Relaxed structures from a DFT study of cyclo[C(CH3)(SiH2)CHCHCHCH] adsorbed on Sc/Si-terminated ScSi(010) (axes c < a < b)

They can include metastable forms and reference structures, such as a clean host or a free molecule. Learned potentials proposed many of the starting structures, and made any amorphous part.

A slab (C6H9Sc32Si33), relaxed in rev-vdW-DF2 with the first 32 atoms held:
80
Lattice="10.8048 0 0 -0.896 10.7675 0 0 0 25" pbc="T T F"
Sc 0.619 0.673 6
Sc 6.022 0.673 6
Sc 3.096 3.365 6
Sc 8.499 3.365 6
Sc 0.171 6.057 6
Sc 5.574 6.057 6
Sc 2.648 8.749 6
Sc 8.051 8.749 6
Si 3.321 0.673 6.562
Si 8.723 0.673 6.562
Si 0.395 3.365 6.562
Si 5.798 3.365 6.562
Si 2.873 6.057 6.562
Si 8.275 6.057 6.562
Si -0.053 8.749 6.562
Si 5.35 8.749 6.562
Si 4.559 2.019 8.182
Si 9.961 2.019 8.182
Si 1.634 4.711 8.182
Si 7.036 4.711 8.182
Si 4.111 7.403 8.182
Si 9.514 7.403 8.182
Si 1.186 10.095 8.182
Si 6.588 10.095 8.182
Sc 1.858 2.019 8.744
Sc 7.26 2.019 8.744
Sc 4.335 4.711 8.744
Sc 9.738 4.711 8.744
Sc 1.41 7.403 8.744
Sc 6.812 7.403 8.744
Sc 3.887 10.095 8.744
Sc 9.289 10.095 8.744
Sc 4.553 2.019 10.936
Sc 1.633 4.705 10.932
Sc 7.045 4.721 10.937
Sc 9.521 7.387 10.92
Sc 1.178 10.082 10.926
Sc 6.594 10.088 10.949
Sc 9.959 2.013 10.954
Sc 4.117 7.401 10.954
Si 1.849 2.013 11.502
Si 7.281 2.052 11.476
Si 4.34 4.722 11.506
Si 9.737 4.696 11.51
Si 1.426 7.402 11.501
Si 6.807 7.397 11.51
Si 3.852 10.059 11.494
Si 9.29 10.091 11.477
Si 5.99 0.695 12.975
Si 3.093 3.368 13.148
Si 8.117 8.717 13.054
Si 0.583 0.66 13.159
Si 8.507 3.343 13.186
Si 0.179 6.044 13.16
Si 5.57 6.079 13.162
Si 2.665 8.731 13.17
Sc 3.288 0.664 13.608
Sc 0.399 3.355 13.595
Sc 5.808 3.381 13.616
Sc 2.872 6.054 13.595
Sc 8.279 6.055 13.587
Sc -0.032 8.736 13.564
Sc 8.627 0.556 13.703
Sc 5.485 8.87 13.905
Si 5.513 1.113 15.218
H 3.992 0.939 15.602
H 5.704 2.637 15.617
C 6.808 10.129 15.657
H 7.743 10.671 15.94
H 7.722 8.068 16.037
C 6.827 8.683 15.973
C 4.657 9.398 16.241
C 5.528 8.286 16.312
C 5.516 10.664 16.343
H 5.227 7.256 16.513
H 3.612 9.379 16.548
C 6.632 0.369 17.792
H 7.308 1.239 17.825
H 5.682 0.656 18.272
H 6.186 10.322 18.383

A slab (C6H9Sc32Si33), relaxed in rev-vdW-DF2 with the first 32 atoms held:
80
Lattice="10.8048 0 0 -0.896 10.7675 0 0 0 25" pbc="T T F"
Sc 0.619 0.673 6
Sc 6.022 0.673 6
Sc 3.096 3.365 6
Sc 8.499 3.365 6
Sc 0.171 6.057 6
Sc 5.574 6.057 6
Sc 2.648 8.749 6
Sc 8.051 8.749 6
Si 3.321 0.673 6.562
Si 8.723 0.673 6.562
Si 0.395 3.365 6.562
Si 5.798 3.365 6.562
Si 2.873 6.057 6.562
Si 8.275 6.057 6.562
Si -0.053 8.749 6.562
Si 5.35 8.749 6.562
Si 4.559 2.019 8.182
Si 9.961 2.019 8.182
Si 1.634 4.711 8.182
Si 7.036 4.711 8.182
Si 4.111 7.403 8.182
Si 9.514 7.403 8.182
Si 1.186 10.095 8.182
Si 6.588 10.095 8.182
Sc 1.858 2.019 8.744
Sc 7.26 2.019 8.744
Sc 4.335 4.711 8.744
Sc 9.738 4.711 8.744
Sc 1.41 7.403 8.744
Sc 6.812 7.403 8.744
Sc 3.887 10.095 8.744
Sc 9.289 10.095 8.744
Sc 4.557 2.014 10.945
Sc 9.959 2.024 10.938
Sc 1.631 4.709 10.944
Sc 7.033 4.714 10.929
Sc 4.117 7.398 10.93
Sc 9.518 7.406 10.947
Sc 1.19 10.091 10.934
Sc 6.59 10.098 10.948
Si 1.861 2.017 11.491
Si 7.253 2.021 11.507
Si 4.33 4.699 11.494
Si 9.735 4.718 11.502
Si 1.408 7.4 11.503
Si 6.822 7.408 11.495
Si 3.887 10.096 11.502
Si 9.291 10.092 11.495
Si 0.622 0.672 13.065
Si 8.48 3.384 13.126
Si 2.673 8.726 13.106
Si 6.006 0.67 13.174
Si 3.09 3.353 13.162
Si 0.173 6.062 13.171
Si 5.577 6.053 13.151
Si 8.061 8.752 13.164
Sc 8.756 0.698 13.639
Sc 0.367 3.325 13.636
Sc 5.79 3.369 13.583
Sc 2.883 6.043 13.571
Sc 8.272 6.061 13.582
Sc 5.362 8.739 13.574
Sc 3.268 0.641 13.67
Sc -0.027 8.79 13.667
H 0.207 2.951 15.673
Si 10.103 1.68 15.869
H 1.211 8.341 15.88
H 2.95 10.396 15.927
C 0.923 9.387 16.04
C 1.865 10.501 16.064
C 2.085 0.87 16.437
C -0.317 9.854 16.402
H 2.523 1.851 16.623
H 9.594 9.25 16.569
C 0.661 0.541 16.762
H 9.398 2.283 17.076
C 0.441 0.697 18.298
H 10.223 0.403 18.573
H 0.583 1.743 18.602
H 1.153 0.064 18.853

A slab (C6H9Sc32Si33), relaxed in rev-vdW-DF2 with the first 32 atoms held:
80
Lattice="10.8048 0 0 -0.896 10.7675 0 0 0 25" pbc="T T F"
Sc 0.619 0.673 6
Sc 6.022 0.673 6
Sc 3.096 3.365 6
Sc 8.499 3.365 6
Sc 0.171 6.057 6
Sc 5.574 6.057 6
Sc 2.648 8.749 6
Sc 8.051 8.749 6
Si 3.321 0.673 6.562
Si 8.723 0.673 6.562
Si 0.395 3.365 6.562
Si 5.798 3.365 6.562
Si 2.873 6.057 6.562
Si 8.275 6.057 6.562
Si -0.053 8.749 6.562
Si 5.35 8.749 6.562
Si 4.559 2.019 8.182
Si 9.961 2.019 8.182
Si 1.634 4.711 8.182
Si 7.036 4.711 8.182
Si 4.111 7.403 8.182
Si 9.514 7.403 8.182
Si 1.186 10.095 8.182
Si 6.588 10.095 8.182
Sc 1.858 2.019 8.744
Sc 7.26 2.019 8.744
Sc 4.335 4.711 8.744
Sc 9.738 4.711 8.744
Sc 1.41 7.403 8.744
Sc 6.812 7.403 8.744
Sc 3.887 10.095 8.744
Sc 9.289 10.095 8.744
Sc 4.564 2.045 10.94
Sc 9.965 2.003 10.938
Sc 1.63 4.712 10.939
Sc 7.018 4.715 10.938
Sc 9.512 7.4 10.939
Sc 6.613 10.104 10.94
Sc 4.111 7.42 10.956
Sc 1.201 10.098 10.956
Si 1.86 2.027 11.504
Si 7.265 2.025 11.486
Si 4.322 4.737 11.517
Si 9.725 4.7 11.455
Si 1.386 7.38 11.474
Si 6.818 7.407 11.504
Si 3.912 10.123 11.474
Si 9.315 10.085 11.516
Si 6.05 0.706 13.149
Si 8.498 3.366 13.146
Si 0.138 6.024 13.077
Si 2.641 8.743 13.06
Si 0.635 0.659 13.161
Si 3.085 3.408 13.165
Si 5.555 6.072 13.163
Si 8.092 8.742 13.163
Sc 3.354 0.713 13.608
Sc 8.728 0.679 13.58
Sc 0.378 3.365 13.561
Sc 5.801 3.372 13.58
Sc 8.274 6.042 13.562
Sc 5.385 8.787 13.608
Sc 2.822 6.121 13.723
Sc 0.013 8.709 13.721
Si 3.296 9.448 15.229
H 3.775 0.17 15.61
H 4.819 9.16 15.61
H 1.199 5.287 16.048
C 1.376 6.364 16.085
H 10.067 7.129 16.055
C 0.33 7.357 16.087
C 2.602 6.982 16.28
C 0.888 8.613 16.282
H 3.534 6.475 16.543
C 2.376 8.459 16.549
H 0.339 9.521 16.542
C 2.759 8.86 17.988
H 3.833 8.694 18.168
H 2.544 9.925 18.169
H 2.189 8.261 18.717

A slab (C6H9Sc32Si33), relaxed in rev-vdW-DF2 with the first 32 atoms held:
80
Lattice="10.8048 0 0 -0.896 10.7675 0 0 0 25" pbc="T T F"
Sc 0.619 0.673 6
Sc 6.022 0.673 6
Sc 3.096 3.365 6
Sc 8.499 3.365 6
Sc 0.171 6.057 6
Sc 5.574 6.057 6
Sc 2.648 8.749 6
Sc 8.051 8.749 6
Si 3.321 0.673 6.562
Si 8.723 0.673 6.562
Si 0.395 3.365 6.562
Si 5.798 3.365 6.562
Si 2.873 6.057 6.562
Si 8.275 6.057 6.562
Si -0.053 8.749 6.562
Si 5.35 8.749 6.562
Si 4.559 2.019 8.182
Si 9.961 2.019 8.182
Si 1.634 4.711 8.182
Si 7.036 4.711 8.182
Si 4.111 7.403 8.182
Si 9.514 7.403 8.182
Si 1.186 10.095 8.182
Si 6.588 10.095 8.182
Sc 1.858 2.019 8.744
Sc 7.26 2.019 8.744
Sc 4.335 4.711 8.744
Sc 9.738 4.711 8.744
Sc 1.41 7.403 8.744
Sc 6.812 7.403 8.744
Sc 3.887 10.095 8.744
Sc 9.289 10.095 8.744
Sc 4.546 2.025 10.936
Sc 9.963 2.018 10.943
Sc 1.639 4.716 10.937
Sc 7.034 4.708 10.939
Sc 4.127 7.4 10.941
Sc 9.516 7.41 10.931
Sc 1.183 10.112 10.936
Sc 6.596 10.079 10.938
Si 1.845 2.034 11.524
Si 7.255 2.011 11.464
Si 4.337 4.714 11.513
Si 9.736 4.713 11.487
Si 1.419 7.415 11.502
Si 6.829 7.388 11.524
Si 3.887 10.095 11.477
Si 9.295 10.095 11.513
Si 6.02 0.671 13.142
Si 8.478 3.344 13.089
Si 0.166 6.056 13.073
Si 2.673 8.779 13.123
Si 0.614 0.687 13.18
Si 3.081 3.377 13.166
Si 5.596 6.05 13.18
Si 8.069 8.731 13.165
Sc 3.327 0.672 13.578
Sc 8.707 0.668 13.559
Sc 5.795 3.35 13.56
Sc -0.014 8.721 13.647
Sc 5.35 8.754 13.582
Sc 0.356 3.427 13.699
Sc 8.349 6.023 13.695
Sc 2.846 6.094 13.652
H 0.407 8.301 15.598
Si 1.422 7.099 15.796
H 9.608 2.835 15.957
H 7.778 4.804 16.017
C 9.849 3.895 16.07
C 8.86 4.957 16.103
C 0.285 4.431 16.336
C 9.496 6.143 16.397
H 1.198 3.862 16.532
H 9.009 7.096 16.611
C 0.143 5.891 16.691
H 2.077 7.81 16.978
C 0.363 6.044 18.227
H 1.403 5.806 18.494
H 0.163 7.076 18.546
H -0.306 5.363 18.779

A slab (C6H9Sc32Si33), relaxed in rev-vdW-DF2 with the first 32 atoms held:
80
Lattice="10.8048 0 0 -0.896 10.7675 0 0 0 25" pbc="T T F"
Sc 0.619 0.673 6
Sc 6.022 0.673 6
Sc 3.096 3.365 6
Sc 8.499 3.365 6
Sc 0.171 6.057 6
Sc 5.574 6.057 6
Sc 2.648 8.749 6
Sc 8.051 8.749 6
Si 3.321 0.673 6.562
Si 8.723 0.673 6.562
Si 0.395 3.365 6.562
Si 5.798 3.365 6.562
Si 2.873 6.057 6.562
Si 8.275 6.057 6.562
Si -0.053 8.749 6.562
Si 5.35 8.749 6.562
Si 4.559 2.019 8.182
Si 9.961 2.019 8.182
Si 1.634 4.711 8.182
Si 7.036 4.711 8.182
Si 4.111 7.403 8.182
Si 9.514 7.403 8.182
Si 1.186 10.095 8.182
Si 6.588 10.095 8.182
Sc 1.858 2.019 8.744
Sc 7.26 2.019 8.744
Sc 4.335 4.711 8.744
Sc 9.738 4.711 8.744
Sc 1.41 7.403 8.744
Sc 6.812 7.403 8.744
Sc 3.887 10.095 8.744
Sc 9.289 10.095 8.744
Sc 4.572 2.034 10.936
Sc 9.967 2.015 10.932
Sc 1.632 4.705 10.941
Sc 7.04 4.708 10.93
Sc 9.5 7.389 10.936
Sc 1.191 10.09 10.944
Sc 6.594 10.098 10.941
Sc 4.112 7.402 10.951
Si 1.864 2.021 11.5
Si 7.265 2.01 11.493
Si 4.332 4.716 11.502
Si 9.747 4.707 11.493
Si 1.382 7.379 11.483
Si 6.808 7.407 11.502
Si 3.908 10.126 11.483
Si 9.288 10.089 11.5
Si 2.649 8.749 13.042
Si 0.622 0.671 13.147
Si 8.51 3.355 13.15
Si 5.597 6.037 13.106
Si 6.038 0.675 13.166
Si 3.101 3.385 13.158
Si 0.172 6.04 13.167
Si 8.032 8.743 13.158
Sc 3.33 0.688 13.611
Sc 8.729 0.674 13.58
Sc 0.396 3.359 13.581
Sc 5.816 3.359 13.569
Sc 8.283 6.04 13.569
Sc -0.066 8.738 13.61
Sc 2.887 6.089 13.68
Sc 5.32 8.733 13.679
Si 2.059 9.289 15.211
H 3.165 0.051 15.632
H 0.551 8.956 15.63
H 4.434 5.325 15.987
H 6.235 7.325 15.99
C 4.183 6.382 16.087
C 5.157 7.463 16.087
C 2.934 6.904 16.346
C 4.508 8.651 16.346
H 2.018 6.341 16.535
H 4.972 9.621 16.534
C 3.044 8.387 16.577
C 2.555 8.826 17.975
H 1.491 8.586 18.11
H 2.683 9.91 18.111
H 3.132 8.307 18.756
